Relaxed crystal structures

MgGa2SnN4 (I-42m), relaxed in r2SCAN+rVV10:
{"group": "I-42m", "cell": {"a": 4.631, "c": 9.317}, "sites": [["Mg", "2a", 0, 0, 0], ["Ga", "4d", 0, 0.5, 0.25], ["Sn", "2b", 0, 0, 0.5], ["N", "8i", 0.2497, 0.2497, 0.1336]]}

MgGa2SnN4 (Pc), relaxed in r2SCAN+rVV10:
{"group": "Pn", "cell": {"a": 6.59, "b": 5.701, "c": 5.313, "beta": 89.93}, "sites": [["Ga", "2a", 0.125, 0.1705, 0], ["Ga", "2a", 0.374, 0.6712, 0.0009], ["Mg", "2a", 0.624, 0.1615, -0.0043], ["Sn", "2a", 0.8758, 0.6624, -0.0003], ["N", "2a", 0.1159, 0.18, 0.3666], ["N", "2a", 0.385, 0.6763, 0.3675], ["N", "2a", 0.6337, 0.1556, 0.3895], ["N", "2a", 0.8644, 0.6566, 0.39]]}

MgSn(BO3)2 (R-3), relaxed in r2SCAN+rVV10:
{"group": "R-3", "cell": {"a": 4.707, "c": 14.85}, "sites": [["Mg", "3a", 0, 0, 0], ["Sn", "3b", 0, 0, 0.5], ["B", "6c", 0, 0, 0.2482], ["O", "18f", 0.0017, 0.2932, 0.2487]]}

MgGa2SnN4 (Pmn21), relaxed in r2SCAN+rVV10:
{"group": "Pmn2_1", "cell": {"a": 6.578, "b": 5.715, "c": 5.316}, "sites": [["Ga", "4b", 0.25, 0.338, 0], ["Mg", "2a", 0, 0.8265, -0.004], ["Sn", "2a", 0, 0.1697, 0.4992], ["N", "4b", 0.2486, 0.3466, 0.366], ["N", "2a", 0, 0.8235, 0.3896], ["N", "2a", 0, 0.1795, 0.8898]]}
